Relaxed structures from a DFT study of gaseous OsBr2; name: osmium dibromide

They can include metastable forms and fragments. An ion may have rearranged or come apart. Learned potentials proposed many of the starting structures.

The neutral form of OsBr2 (2 Br and 1 Os atoms, quintet), relaxed in ωB97X-D3(BJ):
3
pbc="F F F"
Os 0.001 -0.003 0.003
Br -1.976 0.496 1.177
Br 1.975 -0.493 -1.181

The cation of OsBr2 (2 Br and 1 Os atoms, charge +1, sextet), relaxed in ωB97X-D3(BJ):
3
pbc="F F F"
Os 0.236 0.144 0.33
Br -1.978 0.394 0.961
Br 1.742 -0.538 -1.292

The anion of OsBr2 (2 Br and 1 Os atoms, charge -1, quartet), relaxed in ωB97X-D3(BJ):
3
pbc="F F F"
Os 0 0.001 0
Br -2.024 0.488 1.223
Br 2.023 -0.489 -1.223
